Relaxed surfaces of CdSiN2 (Pna21)

Miller indices refer to the conventional cell with roughly a = 5.4 Å, b = 6.8 Å, c = 5.2 Å. A slab's termination, or an adsorbate's site, needn't be the most stable one. Unless it was free, the lattice is the bulk crystal's, which may come from another functional.

A (100) slab with C added as an adsorbate (1 C, 8 Cd, 16 N and 8 Si atoms), relaxed in RPBE with the first 20 atoms held:
33
Lattice="5.3337 0 0 0 6.8118 0 0 0 23.9618" pbc="T T F"
N 4.929 5.69 5.936
Cd 2.759 5.868 6.076
N 4.393 2.861 6.498
Cd 5.304 0.825 6.83
Si 2.76 2.656 6.763
N 1.705 3.975 6.768
Si 5.283 4.327 6.927
N 2.229 1.133 7.327
N 4.953 4.534 8.704
Si 2.681 0.813 9.051
Cd 2.676 4.308 9.072
N 4.407 0.523 9.159
N 1.738 6.26 9.594
Cd 5.324 2.528 9.704
Si 5.332 5.953 9.698
N 2.268 2.24 10.036
N 4.935 5.646 11.426
Si 2.665 2.547 11.763
Cd 2.657 5.934 11.758
N 4.405 2.854 11.867
N 1.723 3.905 12.37
Cd 5.296 0.857 12.525
Si 5.312 4.252 12.457
N 2.276 1.114 12.781
N 4.783 4.746 14.033
Si 2.57 0.734 14.469
Cd 2.612 4.263 14.569
N 4.321 0.541 15.035
N 1.666 6.258 15.064
Si 0.018 5.858 15.212
N 2.869 2.207 15.443
C 4.117 1.781 15.717
Cd 5.139 3.651 16.648

A (100) slab with C added as an adsorbate (1 C, 8 Cd, 16 N and 8 Si atoms), relaxed in RPBE with the first 20 atoms held:
33
Lattice="5.3337 0 0 0 6.8118 0 0 0 23.9618" pbc="T T F"
N 4.929 5.69 5.936
Cd 2.759 5.868 6.076
N 4.393 2.861 6.498
Cd 5.304 0.825 6.83
Si 2.76 2.656 6.763
N 1.705 3.975 6.768
Si 5.283 4.327 6.927
N 2.229 1.133 7.327
N 4.953 4.534 8.704
Si 2.681 0.813 9.051
Cd 2.676 4.308 9.072
N 4.407 0.523 9.159
N 1.738 6.26 9.594
Cd 5.324 2.528 9.704
Si 5.332 5.953 9.698
N 2.268 2.24 10.036
N 4.935 5.646 11.426
Si 2.665 2.547 11.763
Cd 2.657 5.934 11.758
N 4.405 2.854 11.867
N 1.743 3.918 12.353
Si 5.326 4.22 12.443
Cd 5.3 0.938 12.523
N 2.255 1.153 12.8
N 4.873 4.516 14.113
Si 2.669 0.688 14.447
Cd 2.692 4.29 14.517
N 4.346 0.508 14.675
Si 0.035 6.009 14.715
N 1.678 6.211 14.984
N 2.237 2.047 15.589
C 1.99 2.843 16.434
Cd 4.739 6.416 19.77

A (100) slab with C added as an adsorbate (1 C, 8 Cd, 16 N and 8 Si atoms), relaxed in RPBE with the first 20 atoms held:
33
Lattice="5.3337 0 0 0 6.8118 0 0 0 23.9618" pbc="T T F"
N 4.929 5.69 5.936
Cd 2.759 5.868 6.076
N 4.393 2.861 6.498
Cd 5.304 0.825 6.83
Si 2.76 2.656 6.763
N 1.705 3.975 6.768
Si 5.283 4.327 6.927
N 2.229 1.133 7.327
N 4.953 4.534 8.704
Si 2.681 0.813 9.051
Cd 2.676 4.308 9.072
N 4.407 0.523 9.159
N 1.738 6.26 9.594
Cd 5.324 2.528 9.704
Si 5.332 5.953 9.698
N 2.268 2.24 10.036
N 4.935 5.646 11.426
Si 2.665 2.547 11.763
Cd 2.657 5.934 11.758
N 4.405 2.854 11.867
N 1.74 3.918 12.352
Si 5.322 4.224 12.446
Cd 5.295 0.924 12.545
N 2.249 1.155 12.8
N 4.873 4.518 14.118
Si 2.668 0.685 14.439
Cd 2.687 4.292 14.478
N 4.345 0.512 14.662
Si 0.008 5.984 14.826
N 1.677 6.211 14.987
N 2.24 2.05 15.6
C 2.018 2.793 16.499
Cd 4.855 5.363 17.669

A (100) slab (8 Cd, 16 N and 8 Si atoms), relaxed in RPBE with the first 20 atoms held:
32
Lattice="5.3337 0 0 0 6.8118 0 0 0 23.9618" pbc="T T F"
N 4.929 5.69 5.936
Cd 2.759 5.868 6.076
N 4.393 2.861 6.498
Cd 5.304 0.825 6.83
Si 2.76 2.656 6.763
N 1.705 3.975 6.768
Si 5.283 4.327 6.927
N 2.229 1.133 7.327
N 4.953 4.534 8.704
Si 2.681 0.813 9.051
Cd 2.676 4.308 9.072
N 4.407 0.523 9.159
N 1.738 6.26 9.594
Cd 5.324 2.528 9.704
Si 5.332 5.953 9.698
N 2.268 2.24 10.036
N 4.935 5.646 11.426
Si 2.665 2.547 11.763
Cd 2.657 5.934 11.758
N 4.405 2.854 11.867
N 1.739 3.929 12.301
Cd 0.009 0.902 12.392
Si 0.014 4.219 12.41
N 2.287 1.129 12.758
N 4.898 4.54 14.135
Si 2.616 0.924 14.536
Cd 2.637 4.234 14.628
N 4.372 0.572 14.695
Si 0.094 6.064 14.698
N 1.726 6.269 14.965
Cd 0.094 2.465 15.387
N 2.265 2.289 15.524
